Relaxed structures: amorphous Ge19Te43S38

A learned potential made each cell by melting and quenching, and DFT then relaxed it at 0 K.

A cell of the glass, with its volume free (19 Ge, 38 S and 43 Te atoms), relaxed in r2SCAN+rVV10:
100
Lattice="14.6564 0 0 0 14.6564 0 0 0 14.6564" pbc="T T T"
Te 5.869 11.779 0.438
S 8.732 3.156 1.12
Te 0.987 11.723 1.114
S 11.719 11.696 1.095
S 9.444 14.162 1.11
Te 11.485 2.818 1.349
S 14.486 5.17 1.483
S 8.726 10.056 1.459
Te 14.395 2.741 1.637
Te 3.664 4.143 1.586
S 11.676 7.496 1.697
Te 1.997 14.267 2.11
S 8.003 6.941 2.355
Ge 9.746 8.347 2.436
Te 6.011 0.645 2.644
Te 4.189 11.127 2.599
Ge 10.714 13.06 2.587
Te 2.003 7.979 2.742
Ge 7.842 2.436 2.951
Te 4.229 6.387 3.114
Te 14.439 10.498 3.364
Te 3.411 2.189 3.525
Ge 11.233 1.609 3.647
S 12.285 14.261 3.627
S 9.103 12.237 3.911
S 10.49 5.097 3.953
Ge 8.35 5.669 4.135
S 6.856 4.038 4.23
S 9.164 1.258 4.336
S 10.744 8.833 4.385
Te 5.791 10.046 4.586
Te 0.83 2.884 4.68
Te 1.259 13.977 4.813
Te 0.523 7.171 4.948
Te 1.99 11.295 5.07
Ge 9.971 10.713 5.274
S 12.274 2.515 5.462
S 7.974 7.083 5.802
Te 4.908 12.447 5.788
Ge 11.016 4.293 5.945
Te 2.84 6.646 6.384
S 11.752 11.468 6.378
S 8.401 10.308 6.842
S 12.466 5.64 7.01
Te 2.183 3.274 7.197
S 9.233 3.793 7.213
Te 13.782 14.284 7.176
Ge 8.316 5.814 7.61
S 8.439 12.235 7.578
Te 4.193 0.849 7.708
Te 14.055 9.558 8.181
Ge 10.612 12.214 8.189
Te 5.062 12.941 8.544
Te 6.275 2.58 8.649
Te 5.935 5.639 8.63
Te 1.133 13.059 8.562
S 3.274 9.779 8.681
Te 1.596 6.15 8.794
S 6.508 8.29 8.795
Te 11.429 14.588 8.754
Ge 11.47 5.843 8.993
S 9.586 7.016 9.012
Te 0.552 2.558 9.318
Ge 1.474 8.678 9.447
S 10.769 10.719 9.857
S 11.273 3.881 10.111
Ge 4.86 8.969 10.055
Te 13.089 11.144 10.256
S 12.771 6.87 10.501
Te 8.622 14.596 10.514
Te 1.476 0.271 10.643
Te 4.32 2.424 10.925
S 4.388 7.122 11.21
Te 8.147 4.006 11.322
S 5.138 10.689 11.494
Te 5.996 14.486 11.599
S 1.295 9.15 11.663
Ge 12.193 5.096 11.752
Te 9.423 1.778 12.404
Ge 2.785 7.786 12.581
Te 5.766 3.962 12.704
S 13.848 3.951 12.696
S 11.471 13.777 12.669
S 8.769 11.713 13.049
Te 0.493 13.025 13.018
S 10.876 9.126 13.07
S 2.14 5.725 13.215
S 7.268 8.324 13.217
Te 2.569 2.189 13.342
S 10.698 5.502 13.381
Ge 5.521 9.748 13.49
S 13.796 7.611 13.592
Te 13.296 0.188 13.859
Ge 8.898 9.659 13.929
Ge 0.029 5.61 13.969
Te 3.821 14.412 13.974
Ge 11.652 7.356 14.162
Ge 10.351 12.736 14.301
Te 6.412 0.788 14.386
S 3.719 8.721 14.375

A cell of the glass, with its volume free (19 Ge, 38 S and 43 Te atoms), relaxed in r2SCAN+rVV10:
100
Lattice="14.6323 0 0 0 14.6323 0 0 0 14.6323" pbc="T T T"
S 7.854 0.306 0.053
Ge 4.22 12.473 0.472
Te 0.11 4.821 0.719
Te 3.946 2.171 0.792
S 6.271 11.718 0.753
S 2.65 10.966 0.929
S 0.002 13.442 1.146
Te 11.171 7.631 1.413
Te 7.737 7.031 1.52
S 10.249 12.741 1.506
Te 5.143 7.995 1.628
Te 2.452 5.866 1.731
Te 14.254 2.281 1.765
Ge 8.853 14.419 1.95
Te 6.381 2.621 1.966
S 3.627 13.97 2.062
Ge 1.775 12.672 2.163
Ge 6.048 10.267 2.466
S 9.788 1.695 2.64
S 12.886 10.971 2.706
Te 0.922 7.83 3
S 8.182 10.157 3.186
Ge 11.483 12.625 3.341
S 7.361 13.857 3.534
Te 12.477 3.646 3.898
S 12.742 14.383 3.887
Te 11.571 7.464 4.033
S 4.682 11.16 3.979
Te 5.239 4.182 4.087
Ge 11.278 1.398 4.293
S 1.368 12.009 4.286
Ge 8.239 12.025 4.418
S 1.477 0.89 4.523
Te 13.15 9.744 4.722
Te 0.489 4.688 5.101
Te 2.456 8.282 5.229
S 10.332 12.141 5.184
S 8.965 4.266 5.516
Te 6.296 7.898 5.638
Ge 2.088 13.673 5.608
Ge 5.617 10.404 5.863
Ge 6.859 3.583 6.024
Ge 1.052 2.399 6.132
S 4.264 13.755 6.149
Te 2.944 5.763 6.21
S 10.508 1.015 6.359
Te 8.923 8.329 6.364
S 7.229 11.841 6.418
S 6.817 1.409 6.452
Ge 10.099 3.096 7.049
S 3.005 2.53 7.228
S 14.064 1.384 7.295
S 11.857 4.372 7.607
S 6.053 4.946 7.634
S 4.131 10.371 7.559
S 1.388 12.995 7.643
Ge 3.586 12.526 7.879
Te 0.019 9.547 8.229
Te 12.258 8.246 8.429
Ge 7.522 1.32 8.578
Ge 13.351 3.014 8.656
Te 9.053 7.058 8.826
S 8.938 3.034 8.962
S 0.354 4.529 8.956
S 8.431 14.072 9.132
Ge 2.204 3.256 9.189
Te 12.487 12.989 9.267
Te 1.813 7.905 9.484
Ge 5.638 3.971 9.602
Te 7.676 10.969 9.567
Te 10.936 0.578 9.832
S 4.483 13.263 9.8
S 5.736 1.785 9.894
Te 6.884 8.353 9.984
S 3.593 4.796 10.055
S 12.778 2.198 10.611
Te 10.953 9.42 10.71
Te 1.982 1.285 10.788
S 6.878 5.116 11.09
S 1.536 11.555 11.316
Te 12.742 11.363 11.446
Ge 2.27 9.425 11.549
Ge 3.706 12.051 11.534
Te 13.539 6.187 11.63
S 4.456 9.968 11.886
Te 7.434 11.73 12.185
Te 10.869 6.657 12.35
Te 9.926 3.881 12.528
Te 9.556 0.291 12.688
Te 1.344 3.204 12.685
S 4.204 13.555 13.121
Te 6.905 3.85 13.174
Te 7.844 7.66 13.436
S 1.795 8.278 13.432
Te 3.95 4.269 13.528
Te 14.033 8.166 13.512
Te 9.205 10.109 13.5
Te 11.953 0.621 13.866
Te 0.933 0.701 14.286
Te 11.758 3.334 14.543

A cell of the glass, with its volume free (19 Ge, 38 S and 43 Te atoms), relaxed in r2SCAN+rVV10:
100
Lattice="14.6474 0 0 0 14.6474 0 0 0 14.6474" pbc="T T T"
Te 8.994 5.665 0.227
Te 4.648 6.334 0.153
Te 2.746 11.159 0.315
Te 2.522 4.58 0.472
Te 4.862 14.2 0.989
Te 13.205 0.644 1.311
Te 13.314 4.897 1.265
S 8.695 13.26 1.296
Te 10.726 3.938 1.591
Te 6.701 3.852 1.67
S 9.116 9.702 1.841
S 12.184 11.856 1.88
Te 2.878 1.158 2.232
Ge 9.963 11.735 2.243
Te 13.024 7.936 2.554
Te 1.402 10.807 2.657
Te 8.755 0.664 2.793
Te 1.167 8.019 2.828
Te 0.713 14.346 2.936
Te 4.408 8.661 3.03
Te 2.272 4.645 3.431
Te 6.403 6.731 3.444
Te 5.842 12.618 3.448
S 9.906 11.824 4.491
Te 10.255 6.351 4.728
Ge 9.73 14.022 4.803
S 11.667 0.533 4.927
Te 8.667 2.968 5.012
Te 4.207 3.474 5.018
Te 0.411 2.358 5.22
Te 12.472 7.814 5.275
Te 11.267 3.828 5.476
Te 4.678 13.953 5.48
Te 4.121 9.418 5.636
S 13.54 12.35 5.553
S 2.444 12.915 5.634
Te 8.083 8.374 5.682
Te 6.497 10.752 5.867
Te 5.443 5.72 5.999
Te 0.14 4.838 6.47
S 0.68 9.529 6.459
Ge 12.858 14.252 6.552
S 8.516 14.053 6.686
S 14.473 0.986 7.173
Ge 8.549 1.574 7.26
Ge 14.115 11.165 7.354
S 9.352 9.181 7.66
Ge 2.363 12.87 7.865
S 8.437 5.6 8.071
S 6.581 1.956 8.232
S 12.279 10.29 8.235
S 3.073 0.29 8.349
Te 0.868 7.965 8.346
S 11.763 13.485 8.321
S 11.824 6.596 8.369
S 10.217 2.281 8.582
S 4.894 4.975 8.691
Ge 9.711 7.291 8.743
S 3.542 11.134 8.685
Te 1.443 4.155 8.802
S 0.374 12.6 8.809
Ge 13.047 8.363 9.061
S 5.972 13.351 9.524
Ge 10.875 0.425 9.619
Ge 6.766 5.625 9.608
Te 13.709 3.113 9.769
S 6.147 7.747 10.19
S 9.31 13.636 10.233
Ge 4.204 14.524 10.218
S 8.107 10.776 10.378
Ge 6.839 1.995 10.496
Ge 3.103 11.377 10.873
S 9.697 7.597 10.968
S 4.671 1.83 11.134
Ge 6.443 11.982 11.231
S 13.011 8.583 11.25
Ge 7.824 8.742 11.264
S 1.326 10.146 11.379
Te 3.636 6.106 11.471
Te 7.695 4.187 11.601
S 2.797 13.468 11.604
Ge 8.166 0.217 11.676
Te 0.022 6.845 11.732
Te 12.084 1.171 11.819
Te 12.94 4.732 11.912
S 4.875 10.575 11.975
S 2.029 4.621 12.368
S 7.02 13.35 12.895
S 3.439 7.777 13.271
S 10.543 11.141 13.295
S 13.885 12.638 13.274
Te 9.658 1.488 13.378
Ge 0.675 10.906 13.405
S 7.523 8.97 13.49
Te 11.168 7.331 14.124
Ge 9.606 9.36 14.307
S 13.843 9.467 14.318
Te 14.209 2.59 14.389
Ge 12.492 11.276 14.386
Te 6.348 1.804 14.545

A cell of the glass, with its volume free (19 Ge, 38 S and 43 Te atoms), relaxed in r2SCAN+rVV10:
100
Lattice="14.5802 0 0 0 14.5802 0 0 0 14.5802" pbc="T T T"
Te 11.021 6.889 0.311
Te 2.401 8.642 0.317
Te 5.426 4.683 0.453
Te 11.739 0.704 0.777
Te 6.545 9.629 0.991
S 0.044 12.511 1.031
Te 8.98 0.887 1.092
Te 14.11 4.127 1.102
S 4.429 1.106 1.6
Te 3.974 13.233 1.584
S 11.15 11.325 1.744
S 2.919 10.266 2.083
Ge 1.516 13.548 2.347
S 0.877 1.108 2.394
Te 11.694 3.508 2.489
Ge 13.09 11.89 2.584
S 8.405 9.472 2.684
S 3.029 4.12 2.792
Te 11.386 7.763 2.829
Ge 2.877 1.903 2.994
Ge 4.79 9.365 2.953
Ge 0.899 4.635 3.247
S 0.771 6.873 3.324
S 13.867 9.954 3.432
Te 8.954 2.22 3.535
Te 6.734 3.901 3.531
S 7.761 12.94 3.526
Te 7.815 6.383 3.561
S 4.351 7.271 3.661
S 12.774 13.597 3.995
Ge 7.69 10.828 4.276
Te 11.865 5.491 4.393
S 1.77 12.729 4.405
Ge 2.402 7.501 4.734
S 5.513 10.497 4.745
S 3.317 1.385 5.112
S 0.097 3.636 5.114
S 2.232 9.61 5.429
Ge 14.473 13.32 5.4
Ge 0.002 9.932 5.534
Ge 7.737 13.842 5.553
S 9.265 10.328 5.808
S 9.939 14.25 5.837
S 6.58 1.057 5.894
Ge 1.435 2.086 6.077
Te 8.66 6.614 6.287
S 13.603 8.128 6.424
S 2.302 6.126 6.487
S 0.033 0.461 6.796
S 14.014 11.648 6.828
S 6.829 12.491 7.119
Te 5.479 4.328 7.151
Te 8.327 3.86 7.261
S 5.031 8.386 7.495
Te 11.526 3.832 7.633
Ge 8.577 11.271 7.748
Ge 6.402 6.623 7.801
S 3.912 0.055 8.031
Ge 9.789 14.576 8.02
S 1.806 3.042 8.063
Ge 3.11 7.449 8.104
Te 2.784 12.512 8.224
Te 7.411 1.106 8.476
Ge 14.38 8.226 8.539
S 1.807 9.148 8.828
S 10.071 12.539 8.895
Te 11.751 1.361 9.047
S 14.437 6.091 9.131
S 7.982 9.799 9.232
Ge 2.802 1.47 9.362
S 12.872 9.556 9.542
S 3.486 6.102 9.836
Te 9.995 7.291 9.897
Te 4.576 11.342 9.92
Te 11.057 4.852 10.326
Te 7.206 6.814 10.383
S 4.311 2.705 10.503
Ge 1.425 6.061 10.746
Te 1.153 0.268 11.012
Te 7.536 3.967 11.128
Te 14.205 10.703 11.199
Te 8.445 1.126 11.322
Te 11.94 13.837 11.446
S 0.973 3.997 11.493
Te 7.587 11.328 11.579
Ge 2.976 3.3 12.237
S 1.273 7.66 12.225
Te 3.418 11.839 12.394
Te 6.023 0.38 12.49
Te 10.077 10.239 12.473
Te 12.416 1.596 12.866
Te 9.307 4.568 13.201
Te 4.435 9.393 13.208
Te 2.444 1.006 13.353
S 3.648 5.091 13.377
Te 13.115 9.711 13.491
Te 13.743 6.912 13.686
Te 11.078 12.42 13.904
Te 7.097 12.915 13.983
Te 7.451 6.392 14.355

A cell of the glass, with its volume free (19 Ge, 38 S and 43 Te atoms), relaxed in r2SCAN+rVV10:
100
Lattice="14.6755 0 0 0 14.6755 0 0 0 14.6755" pbc="T T T"
Te 13.455 10.754 0.367
S 9.496 3.793 0.512
Te 7.483 12.033 0.793
Te 4.159 12.107 0.932
S 4.019 4.255 0.974
Te 8.997 8.129 1.173
S 6.009 0.99 1.28
S 9.548 0.232 1.639
Ge 14.476 6.086 1.612
S 1.838 12.63 1.62
S 12.239 6.033 1.718
Te 4.801 8.584 1.933
Te 0.959 10.402 1.986
S 0.607 4.073 2.211
Ge 5.007 2.724 2.289
S 12.887 13.659 2.363
S 11.889 2.568 2.512
S 6.546 4.13 3.147
S 0.14 7.537 3.316
Te 7.259 7.555 3.331
Ge 13.628 3.463 3.592
Ge 12.421 0.734 3.675
Te 9.699 11.426 3.727
Te 12.457 11.691 3.663
Te 3.774 14.381 3.711
Ge 12.759 6.758 3.793
S 3.549 2.14 3.887
Te 3.877 6.872 3.854
Te 8.309 3.007 4.301
Te 6.572 13.962 4.387
Te 9.62 6.226 4.498
S 14.234 1.611 4.709
S 11.29 8.099 4.703
S 10.68 0.271 5.027
S 13.03 4.967 5.121
Te 3.485 10.798 5.771
Te 2.452 13.71 5.936
Te 1.974 4.48 6.119
Te 7.193 9.411 6.071
Te 4.476 8.117 6.298
Te 0.878 10.214 6.426
Te 9.546 11.333 6.506
Ge 7.45 3.181 6.844
S 5.966 4.877 6.849
Ge 11.643 0.552 7.009
Te 6.426 13.453 7.03
S 13.283 13.681 7.074
S 4.101 1.732 7.429
Te 1.061 6.699 7.416
S 12.292 2.62 7.519
Te 11.705 9.813 7.519
Ge 4.053 3.946 7.592
Ge 6.233 1.242 7.858
S 8.944 4.099 8.28
Te 0.304 0.12 8.392
S 9.915 0.425 8.46
Ge 10.475 2.568 8.83
Te 7.055 9.789 9.103
Te 3.877 10.749 9.247
Te 1.059 11.042 9.182
S 12.381 5.64 9.383
Te 12.108 11.751 9.399
Ge 14.635 5.527 9.468
S 0.404 3.325 9.627
S 3.861 4.674 9.72
S 6.813 1.19 10.041
Te 8.816 7.849 10.639
Te 8.188 11.923 10.568
S 2.928 1.141 10.695
Ge 2.36 3.32 10.68
Te 6.671 6.121 10.714
S 10.947 2.636 11.012
Te 14.097 14.622 11.005
S 0.866 6.783 11.062
Ge 11.775 4.687 11.326
Ge 5.048 1.186 11.411
Te 10.501 10.751 11.474
Te 4.207 10.822 12.042
Te 1.205 12.742 12.042
S 12.525 7.981 12.54
Te 14.413 10.361 12.473
S 5.362 14.005 12.614
S 2.056 4.132 12.747
S 5.412 2.904 12.757
S 13.401 4.381 12.825
Te 10.256 6.319 12.759
Ge 14.102 6.514 12.769
Te 3.386 8.353 12.772
Te 11.42 13.563 13.038
Te 8.204 4.439 13.17
Te 5.649 6.808 13.233
S 8.381 0.826 13.266
Ge 3.511 2.961 13.912
S 12.002 1.116 13.967
Te 7.295 9.503 14.199
Ge 9.161 13.706 14.427
S 2.623 1.001 14.532
S 0.846 6.854 14.51
Ge 9.926 1.708 14.636
Ge 4.518 14.509 14.645

A cell of the glass, with its volume free (19 Ge, 38 S and 43 Te atoms), relaxed in r2SCAN+rVV10:
100
Lattice="14.6322 0 0 0 14.6322 0 0 0 14.6322" pbc="T T T"
Te 8.925 4.922 0.13
Te 6.33 2.372 0.385
Ge 14.449 11.884 0.44
S 11.285 7.681 0.632
S 3.859 7.871 0.779
Te 3.929 1.073 0.969
Te 14.511 2.038 1.05
Te 7.719 8.053 1.242
Te 10.71 3.197 1.556
S 12.962 10.687 1.65
S 1.221 13.139 1.648
Te 3.146 11.627 1.818
S 0.401 7.652 1.877
S 2.645 4.54 2.013
Ge 2.441 6.765 2.123
Te 6.792 4.588 2.26
Te 5.34 9.06 2.333
Te 9.278 14.15 2.552
Te 10.817 5.877 3.366
Te 9.214 11.47 3.354
Te 4.425 0.222 3.554
S 8.05 3.043 3.637
Te 11.999 0.867 3.773
Ge 0.844 8.438 3.917
S 6.922 11.275 4.068
S 2.744 7.286 4.275
S 1.072 10.626 4.332
Te 1.349 1.257 4.668
Te 5.063 2.636 4.74
Te 13.712 2.827 5.046
Te 9.897 8.03 5.034
S 10.813 4.466 5.335
S 13.784 8.07 5.327
S 12.143 11.306 5.324
Ge 8.608 4.27 5.495
Te 7.514 6.635 5.675
Ge 14.024 10.257 5.792
Te 2.672 3.343 5.944
Te 10.498 0.204 6.05
S 5.024 9.513 6.15
Ge 6.683 11.046 6.327
S 5.24 4.966 6.698
S 14.078 13.831 6.911
Ge 12.001 12.846 7.042
S 5.996 13.05 7.059
S 8.213 2.817 7.163
S 2.693 12.844 7.151
S 8.418 10.284 7.478
Te 11.759 7.146 7.65
Te 12.812 2.658 7.78
S 0.106 10.328 7.915
Ge 6.263 3.551 8.001
S 5.296 1.505 8.126
Ge 0.691 12.48 8.12
Ge 4.642 8.979 8.262
Ge 4.374 12.514 8.549
S 2.645 7.983 8.557
Te 0.173 4.222 8.744
Te 8.565 14.236 8.778
Te 9.53 5.949 8.873
Ge 9.04 11.713 9.179
S 1.908 1.3 9.271
S 5.921 7.434 9.265
Te 11.577 11.302 9.294
Te 13.658 6.605 9.634
S 4.796 10.663 9.678
S 3.345 4.633 9.787
Ge 4.048 1.105 9.89
Ge 3.888 6.779 9.948
S 6.904 4.206 10.072
S 0.55 12.635 10.334
Te 10.738 0.114 10.482
S 4.485 13.644 10.468
Te 11.176 4.42 10.59
Ge 0.926 0.14 10.908
Te 10.961 8.837 10.977
Ge 4.981 4.073 11.186
S 8.02 11.403 11.15
S 13.785 1.327 11.651
Te 9.733 2.335 11.778
S 4.507 2.024 11.876
S 3.599 7.36 12.106
Te 13.557 9.667 12.433
Ge 9.245 10.026 12.462
S 1.891 14.509 12.912
Te 11.19 6.233 13.122
Te 7.42 8.29 13.18
Te 7.171 14.573 13.236
Te 4.882 5.648 13.279
Te 0.526 5.757 13.267
Ge 14.464 0.463 13.632
S 0.943 10.468 13.833
Te 4.029 11.501 13.845
S 13.112 13.353 13.985
S 10.259 11.025 14.167
Te 2.111 3.902 14.313
Te 12.765 4.082 14.316
Te 9.655 14.348 14.406
Ge 12.01 9.64 14.535
Te 6.574 12.155 14.513
